Relaxed structures from a DFT study of PH3 adsorbed on fluorinated wurtzite ZnO(10-10), with 11.9 F per nm²

They can include metastable forms and reference structures, such as a clean host or a free molecule. Learned potentials proposed many of the starting structures, and made any amorphous part.

A slab (F32H3O48PZn64), relaxed in r2SCAN+rVV10 with the first 72 atoms held:
148
Lattice="12.9027 0 0 0 10.3924 0 0 0 30" pbc="T T F"
F 0.228 5.084 5
F 6.679 5.086 5.002
F 0.231 10.291 5
F 6.679 10.28 5.001
F 3.348 4.795 5.56
F 9.8 4.792 5.567
F 3.35 9.99 5.565
F 9.803 9.985 5.575
Zn 5.143 0.086 6.165
Zn 11.598 0.092 6.163
Zn 5.142 5.278 6.165
Zn 11.596 5.282 6.166
Zn 1.609 5.006 6.352
Zn 8.059 5.004 6.354
Zn 1.609 10.204 6.354
Zn 8.057 10.197 6.355
O 4.894 1.881 6.752
O 11.345 1.885 6.753
O 4.891 7.072 6.755
O 11.343 7.074 6.755
F 1.657 1.815 6.924
F 8.106 1.809 6.923
F 1.655 7.01 6.924
F 8.105 7.008 6.924
Zn 6.365 2.623 7.646
Zn 12.816 2.628 7.646
O 0.067 4.546 7.565
O 6.515 4.541 7.564
Zn 6.362 7.818 7.645
Zn 12.815 7.821 7.645
O 0.065 9.74 7.562
O 6.511 9.736 7.564
Zn 3.394 2.386 7.68
Zn 9.843 2.387 7.68
Zn 3.392 7.582 7.68
Zn 9.842 7.583 7.68
F 2.96 4.326 7.984
F 9.396 4.321 7.989
F 2.952 9.521 7.987
F 9.393 9.515 7.994
Zn 0.012 5.168 9.414
Zn 6.463 5.165 9.413
Zn 0.011 10.362 9.412
Zn 6.462 10.361 9.413
O 0.015 1.943 9.505
O 6.466 1.941 9.506
O 0.015 7.141 9.506
O 6.466 7.138 9.506
O 3.229 1.921 9.574
O 9.68 1.92 9.573
O 3.228 7.118 9.574
O 9.68 7.115 9.574
Zn 3.212 5.186 9.766
Zn 9.664 5.185 9.766
Zn 3.213 10.382 9.767
Zn 9.664 10.382 9.767
Zn 1.595 2.583 10.441
Zn 4.875 2.57 10.447
Zn 8.046 2.583 10.441
Zn 11.327 2.569 10.447
Zn 1.595 7.781 10.441
Zn 4.876 7.765 10.447
Zn 8.047 7.78 10.441
Zn 11.326 7.766 10.447
O 1.552 4.545 10.519
O 4.884 4.542 10.481
O 8.002 4.544 10.52
O 11.336 4.541 10.481
O 1.551 9.742 10.519
O 4.884 9.737 10.481
O 8.002 9.741 10.52
O 11.336 9.738 10.481
O 1.573 1.939 12.298
O 11.331 1.933 12.342
O 4.89 1.961 12.335
O 8.007 1.954 12.312
Zn 11.346 5.191 12.346
O 4.917 7.146 12.312
O 1.616 7.154 12.298
O 8.03 7.178 12.325
Zn 4.881 10.382 12.341
Zn 11.338 10.35 12.345
Zn 1.561 5.196 12.383
Zn 4.886 5.175 12.354
Zn 7.996 5.213 12.372
O 11.344 7.169 12.362
Zn 1.55 10.372 12.376
Zn 8.011 10.38 12.377
Zn 9.668 2.652 13.017
Zn 3.216 2.609 13.066
Zn 3.254 7.786 13.083
O 3.22 4.548 13.235
O 9.668 4.582 13.207
Zn 9.676 7.748 13.16
O 3.216 9.735 13.213
O 6.45 4.556 13.343
O 12.894 4.561 13.317
O 9.679 9.714 13.256
O 12.885 9.681 13.335
O 6.441 9.761 13.333
Zn 0.029 2.613 13.364
Zn 6.461 2.586 13.412
Zn 0.061 7.699 13.425
Zn 6.459 7.785 13.396
F 9.368 1.915 14.845
F 3.146 1.792 14.868
F 3.517 7.01 14.882
F 9.426 6.913 14.981
Zn 12.838 0.043 15.11
Zn 9.835 4.939 15.136
Zn 3.34 5.017 15.132
O 0.413 6.962 15.149
Zn 3.365 10.205 15.097
Zn 9.77 10.335 15.062
Zn 6.266 0.063 15.18
O 0.209 1.948 15.159
Zn 6.328 5.25 15.197
O 6.508 7.171 15.235
O 6.447 1.979 15.267
Zn 12.756 5.162 15.26
F 8.079 4.438 15.928
F 1.623 9.699 15.906
F 8.063 9.763 15.871
O 11.311 4.194 15.955
F 1.664 4.39 15.965
O 4.846 4.526 16.092
O 4.825 9.679 16.08
O 11.251 0.079 16.189
Zn 11.466 2.324 16.459
Zn 1.556 2.408 16.495
Zn 7.95 2.448 16.49
Zn 4.941 7.827 16.535
Zn 7.921 7.756 16.462
Zn 5.034 2.712 16.629
Zn 1.381 7.732 16.556
F 3.262 2.24 17.341
F 3.101 7.523 17.325
F 9.629 2.131 17.368
F 9.582 8.07 17.391
F 12.807 8.298 17.739
Zn 11.134 9.23 17.66
F 0.066 2.225 17.774
F 6.554 2.499 17.845
F 6.474 7.7 17.773
P 10.661 0.182 19.53
H 11.359 1.401 19.525
H 9.33 0.606 19.66
H 10.922 10.109 20.831

A slab (F32H3O48PZn64), relaxed in r2SCAN+rVV10 with the first 72 atoms held:
148
Lattice="12.9027 0 0 0 10.3924 0 0 0 30" pbc="T T F"
F 0.228 5.084 5
F 6.679 5.086 5.002
F 0.231 10.291 5
F 6.679 10.28 5.001
F 3.348 4.795 5.56
F 9.8 4.792 5.567
F 3.35 9.99 5.565
F 9.803 9.985 5.575
Zn 5.143 0.086 6.165
Zn 11.598 0.092 6.163
Zn 5.142 5.278 6.165
Zn 11.596 5.282 6.166
Zn 1.609 5.006 6.352
Zn 8.059 5.004 6.354
Zn 1.609 10.204 6.354
Zn 8.057 10.197 6.355
O 4.894 1.881 6.752
O 11.345 1.885 6.753
O 4.891 7.072 6.755
O 11.343 7.074 6.755
F 1.657 1.815 6.924
F 8.106 1.809 6.923
F 1.655 7.01 6.924
F 8.105 7.008 6.924
Zn 6.365 2.623 7.646
Zn 12.816 2.628 7.646
O 0.067 4.546 7.565
O 6.515 4.541 7.564
Zn 6.362 7.818 7.645
Zn 12.815 7.821 7.645
O 0.065 9.74 7.562
O 6.511 9.736 7.564
Zn 3.394 2.386 7.68
Zn 9.843 2.387 7.68
Zn 3.392 7.582 7.68
Zn 9.842 7.583 7.68
F 2.96 4.326 7.984
F 9.396 4.321 7.989
F 2.952 9.521 7.987
F 9.393 9.515 7.994
Zn 0.012 5.168 9.414
Zn 6.463 5.165 9.413
Zn 0.011 10.362 9.412
Zn 6.462 10.361 9.413
O 0.015 1.943 9.505
O 6.466 1.941 9.506
O 0.015 7.141 9.506
O 6.466 7.138 9.506
O 3.229 1.921 9.574
O 9.68 1.92 9.573
O 3.228 7.118 9.574
O 9.68 7.115 9.574
Zn 3.212 5.186 9.766
Zn 9.664 5.185 9.766
Zn 3.213 10.382 9.767
Zn 9.664 10.382 9.767
Zn 1.595 2.583 10.441
Zn 4.875 2.57 10.447
Zn 8.046 2.583 10.441
Zn 11.327 2.569 10.447
Zn 1.595 7.781 10.441
Zn 4.876 7.765 10.447
Zn 8.047 7.78 10.441
Zn 11.326 7.766 10.447
O 1.552 4.545 10.519
O 4.884 4.542 10.481
O 8.002 4.544 10.52
O 11.336 4.541 10.481
O 1.551 9.742 10.519
O 4.884 9.737 10.481
O 8.002 9.741 10.52
O 11.336 9.738 10.481
O 4.88 1.933 12.342
O 8.025 1.939 12.298
O 1.556 1.954 12.312
O 11.342 1.961 12.334
Zn 4.895 5.191 12.346
O 11.368 7.146 12.311
O 1.579 7.178 12.325
O 8.067 7.154 12.298
Zn 4.886 10.35 12.344
Zn 11.333 10.382 12.342
Zn 1.546 5.213 12.372
Zn 8.012 5.196 12.383
Zn 11.337 5.175 12.354
O 4.893 7.168 12.363
Zn 1.56 10.381 12.376
Zn 8.002 10.371 12.376
Zn 3.217 2.652 13.016
Zn 9.668 2.609 13.066
Zn 9.706 7.786 13.083
O 9.672 4.549 13.236
O 3.218 4.582 13.207
Zn 3.225 7.747 13.161
O 9.668 9.735 13.213
O -0.001 4.557 13.343
O 6.443 4.561 13.318
O 3.228 9.714 13.255
O 6.433 9.681 13.334
O 12.893 9.76 13.332
Zn 0.009 2.587 13.412
Zn 6.481 2.613 13.363
Zn 6.512 7.699 13.426
Zn 0.007 7.785 13.395
F 2.917 1.915 14.845
F 9.608 1.794 14.868
F 9.97 7.01 14.882
F 2.976 6.914 14.983
Zn 6.388 0.046 15.107
Zn 3.385 4.938 15.136
Zn 9.792 5.016 15.133
O 6.864 6.961 15.15
Zn 9.817 10.205 15.097
Zn 3.317 10.336 15.06
Zn 12.716 0.064 15.178
O 6.666 1.95 15.158
Zn 12.781 5.25 15.198
O 0.058 7.171 15.235
O 12.898 1.979 15.266
Zn 6.307 5.161 15.261
F 1.629 4.437 15.927
F 8.075 9.7 15.903
F 1.611 9.765 15.869
O 4.861 4.193 15.957
F 8.117 4.391 15.968
O 11.299 4.527 16.093
O 11.277 9.679 16.08
O 4.8 0.084 16.184
Zn 5.016 2.324 16.462
Zn 1.498 2.446 16.491
Zn 8.007 2.408 16.498
Zn 1.471 7.759 16.461
Zn 11.393 7.827 16.535
Zn 11.485 2.711 16.627
Zn 7.832 7.733 16.556
F 9.713 2.239 17.34
F 9.553 7.525 17.324
F 3.175 2.129 17.37
F 3.13 8.085 17.392
F 6.357 8.307 17.738
Zn 4.685 9.243 17.66
F 6.517 2.216 17.776
F 0.1 2.496 17.844
F 0.024 7.7 17.773
P 4.214 0.188 19.534
H 4.896 1.416 19.537
H 2.881 0.597 19.69
H 4.501 10.105 20.826

A slab (F32H3O48PZn64), relaxed in r2SCAN+rVV10 with the first 72 atoms held:
148
Lattice="12.9027 0 0 0 10.3924 0 0 0 30" pbc="T T F"
F 0.228 5.084 5
F 6.679 5.086 5.002
F 0.231 10.291 5
F 6.679 10.28 5.001
F 3.348 4.795 5.56
F 9.8 4.792 5.567
F 3.35 9.99 5.565
F 9.803 9.985 5.575
Zn 5.143 0.086 6.165
Zn 11.598 0.092 6.163
Zn 5.142 5.278 6.165
Zn 11.596 5.282 6.166
Zn 1.609 5.006 6.352
Zn 8.059 5.004 6.354
Zn 1.609 10.204 6.354
Zn 8.057 10.197 6.355
O 4.894 1.881 6.752
O 11.345 1.885 6.753
O 4.891 7.072 6.755
O 11.343 7.074 6.755
F 1.657 1.815 6.924
F 8.106 1.809 6.923
F 1.655 7.01 6.924
F 8.105 7.008 6.924
Zn 6.365 2.623 7.646
Zn 12.816 2.628 7.646
O 0.067 4.546 7.565
O 6.515 4.541 7.564
Zn 6.362 7.818 7.645
Zn 12.815 7.821 7.645
O 0.065 9.74 7.562
O 6.511 9.736 7.564
Zn 3.394 2.386 7.68
Zn 9.843 2.387 7.68
Zn 3.392 7.582 7.68
Zn 9.842 7.583 7.68
F 2.96 4.326 7.984
F 9.396 4.321 7.989
F 2.952 9.521 7.987
F 9.393 9.515 7.994
Zn 0.012 5.168 9.414
Zn 6.463 5.165 9.413
Zn 0.011 10.362 9.412
Zn 6.462 10.361 9.413
O 0.015 1.943 9.505
O 6.466 1.941 9.506
O 0.015 7.141 9.506
O 6.466 7.138 9.506
O 3.229 1.921 9.574
O 9.68 1.92 9.573
O 3.228 7.118 9.574
O 9.68 7.115 9.574
Zn 3.212 5.186 9.766
Zn 9.664 5.185 9.766
Zn 3.213 10.382 9.767
Zn 9.664 10.382 9.767
Zn 1.595 2.583 10.441
Zn 4.875 2.57 10.447
Zn 8.046 2.583 10.441
Zn 11.327 2.569 10.447
Zn 1.595 7.781 10.441
Zn 4.876 7.765 10.447
Zn 8.047 7.78 10.441
Zn 11.326 7.766 10.447
O 1.552 4.545 10.519
O 4.884 4.542 10.481
O 8.002 4.544 10.52
O 11.336 4.541 10.481
O 1.551 9.742 10.519
O 4.884 9.737 10.481
O 8.002 9.741 10.52
O 11.336 9.738 10.481
O 1.553 1.972 12.312
O 4.894 1.959 12.346
O 7.998 1.952 12.317
Zn 4.917 5.173 12.345
Zn 11.343 5.172 12.35
O 4.893 7.148 12.34
O 8.006 7.147 12.31
O 1.551 7.171 12.309
O 11.346 7.151 12.345
Zn 4.899 10.38 12.343
Zn 11.358 10.38 12.342
Zn 1.568 0.01 12.375
O 11.339 1.962 12.351
Zn 1.567 5.209 12.361
Zn 8.03 5.181 12.383
Zn 8.016 10.38 12.377
Zn 3.22 2.614 13.048
Zn 3.221 7.816 13.035
Zn 9.657 2.573 13.087
Zn 9.666 7.787 13.061
O 9.691 4.515 13.223
O 3.232 4.554 13.189
O 3.231 9.75 13.213
O 9.694 9.728 13.193
O 6.465 4.523 13.323
O 0.013 4.558 13.319
O 6.449 9.742 13.328
Zn 0.017 2.589 13.42
Zn 0.016 7.81 13.405
Zn 6.467 7.771 13.418
O 0.007 9.779 13.351
Zn 6.472 2.556 13.453
F 2.981 1.757 14.835
F 9.425 6.903 14.836
F 2.966 7 14.83
F 9.382 1.72 14.879
Zn 9.844 4.926 15.13
Zn 3.383 5.053 15.066
Zn 12.852 5.301 15.141
Zn 3.404 10.194 15.112
Zn 9.85 10.183 15.086
Zn 6.349 0.041 15.186
Zn 12.794 0.071 15.214
Zn 6.386 5.168 15.187
O 6.505 7.096 15.247
O 0.078 1.99 15.279
O 6.476 1.956 15.319
O 0.093 7.213 15.258
F 8.099 9.483 15.713
F 1.67 4.446 15.855
F 8.115 4.351 15.862
F 1.662 9.674 15.907
O 4.839 4.565 16.055
O 11.385 4.633 16.081
O 4.883 9.648 16.056
O 11.316 9.696 16.081
Zn 1.648 2.448 16.449
Zn 8.064 7.541 16.41
Zn 1.613 7.672 16.484
Zn 8.03 2.3 16.639
Zn 5.103 2.774 16.632
Zn 5.134 7.836 16.602
Zn 11.586 7.883 16.627
Zn 11.688 2.845 16.667
F 3.36 2.202 17.274
F 9.911 2.504 17.289
F 3.344 7.418 17.271
F 9.784 7.464 17.272
F 0.307 2.602 17.836
F 0.213 7.747 17.821
F 6.695 7.745 17.784
F 6.58 2.901 17.862
P 8.133 0.459 18.297
H 9.154 9.882 18.353
H 7.03 10.04 18.625
H 8.341 1.096 19.534

A slab (F32H3O48PZn64), relaxed in r2SCAN+rVV10 with the first 72 atoms held:
148
Lattice="12.9027 0 0 0 10.3924 0 0 0 30" pbc="T T F"
F 0.228 5.084 5
F 6.679 5.086 5.002
F 0.231 10.291 5
F 6.679 10.28 5.001
F 3.348 4.795 5.56
F 9.8 4.792 5.567
F 3.35 9.99 5.565
F 9.803 9.985 5.575
Zn 5.143 0.086 6.165
Zn 11.598 0.092 6.163
Zn 5.142 5.278 6.165
Zn 11.596 5.282 6.166
Zn 1.609 5.006 6.352
Zn 8.059 5.004 6.354
Zn 1.609 10.204 6.354
Zn 8.057 10.197 6.355
O 4.894 1.881 6.752
O 11.345 1.885 6.753
O 4.891 7.072 6.755
O 11.343 7.074 6.755
F 1.657 1.815 6.924
F 8.106 1.809 6.923
F 1.655 7.01 6.924
F 8.105 7.008 6.924
Zn 6.365 2.623 7.646
Zn 12.816 2.628 7.646
O 0.067 4.546 7.565
O 6.515 4.541 7.564
Zn 6.362 7.818 7.645
Zn 12.815 7.821 7.645
O 0.065 9.74 7.562
O 6.511 9.736 7.564
Zn 3.394 2.386 7.68
Zn 9.843 2.387 7.68
Zn 3.392 7.582 7.68
Zn 9.842 7.583 7.68
F 2.96 4.326 7.984
F 9.396 4.321 7.989
F 2.952 9.521 7.987
F 9.393 9.515 7.994
Zn 0.012 5.168 9.414
Zn 6.463 5.165 9.413
Zn 0.011 10.362 9.412
Zn 6.462 10.361 9.413
O 0.015 1.943 9.505
O 6.466 1.941 9.506
O 0.015 7.141 9.506
O 6.466 7.138 9.506
O 3.229 1.921 9.574
O 9.68 1.92 9.573
O 3.228 7.118 9.574
O 9.68 7.115 9.574
Zn 3.212 5.186 9.766
Zn 9.664 5.185 9.766
Zn 3.213 10.382 9.767
Zn 9.664 10.382 9.767
Zn 1.595 2.583 10.441
Zn 4.875 2.57 10.447
Zn 8.046 2.583 10.441
Zn 11.327 2.569 10.447
Zn 1.595 7.781 10.441
Zn 4.876 7.765 10.447
Zn 8.047 7.78 10.441
Zn 11.326 7.766 10.447
O 1.552 4.545 10.519
O 4.884 4.542 10.481
O 8.002 4.544 10.52
O 11.336 4.541 10.481
O 1.551 9.742 10.519
O 4.884 9.737 10.481
O 8.002 9.741 10.52
O 11.336 9.738 10.481
O 1.546 1.953 12.317
O 8.004 1.971 12.312
O 11.346 1.959 12.347
Zn 4.892 5.172 12.35
Zn 11.368 5.173 12.345
O 1.554 7.147 12.31
O 11.344 7.149 12.339
O 4.895 7.151 12.345
O 8.002 7.171 12.309
Zn 4.906 10.38 12.341
Zn 11.351 10.38 12.344
Zn 8.019 0.009 12.376
O 4.887 1.962 12.351
Zn 1.579 5.18 12.383
Zn 8.018 5.209 12.361
Zn 1.564 10.381 12.377
Zn 9.672 2.614 13.048
Zn 9.673 7.816 13.035
Zn 3.205 2.574 13.089
Zn 3.215 7.787 13.059
O 3.239 4.515 13.223
O 9.682 4.554 13.188
O 3.242 9.728 13.191
O 9.682 9.75 13.214
O 0.013 4.524 13.324
O 6.464 4.558 13.32
O 12.9 9.742 13.329
Zn 6.468 2.588 13.421
Zn 0.016 7.771 13.418
Zn 6.467 7.811 13.405
O 6.458 9.78 13.351
Zn 0.021 2.557 13.455
F 9.435 1.758 14.835
F 2.97 6.904 14.835
F 9.419 7.001 14.831
F 2.935 1.721 14.88
Zn 3.393 4.927 15.131
Zn 9.834 5.053 15.064
Zn 6.401 5.301 15.141
Zn 3.399 10.184 15.083
Zn 9.854 10.194 15.112
Zn 12.8 0.041 15.185
Zn 6.34 0.069 15.216
Zn 12.838 5.169 15.188
O 0.054 7.097 15.247
O 0.024 1.956 15.32
O 6.529 1.989 15.279
O 6.545 7.214 15.258
F 1.65 9.488 15.72
F 1.664 4.352 15.861
F 8.122 4.446 15.855
F 8.112 9.676 15.909
O 4.934 4.633 16.081
O 11.29 4.567 16.054
O 11.334 9.648 16.056
O 4.862 9.695 16.081
Zn 8.099 2.448 16.449
Zn 1.612 7.544 16.411
Zn 8.065 7.673 16.484
Zn 1.575 2.304 16.645
Zn 11.552 2.774 16.631
Zn 11.585 7.835 16.601
Zn 5.134 7.881 16.627
Zn 5.237 2.845 16.668
F 9.81 2.201 17.275
F 3.46 2.506 17.29
F 9.794 7.418 17.271
F 3.334 7.454 17.27
F 6.759 2.605 17.836
F 0.243 7.747 17.785
F 6.664 7.75 17.821
F 0.124 2.912 17.862
P 1.693 0.465 18.297
H 2.739 9.914 18.336
H 0.612 10.015 18.618
H 1.892 1.091 19.54
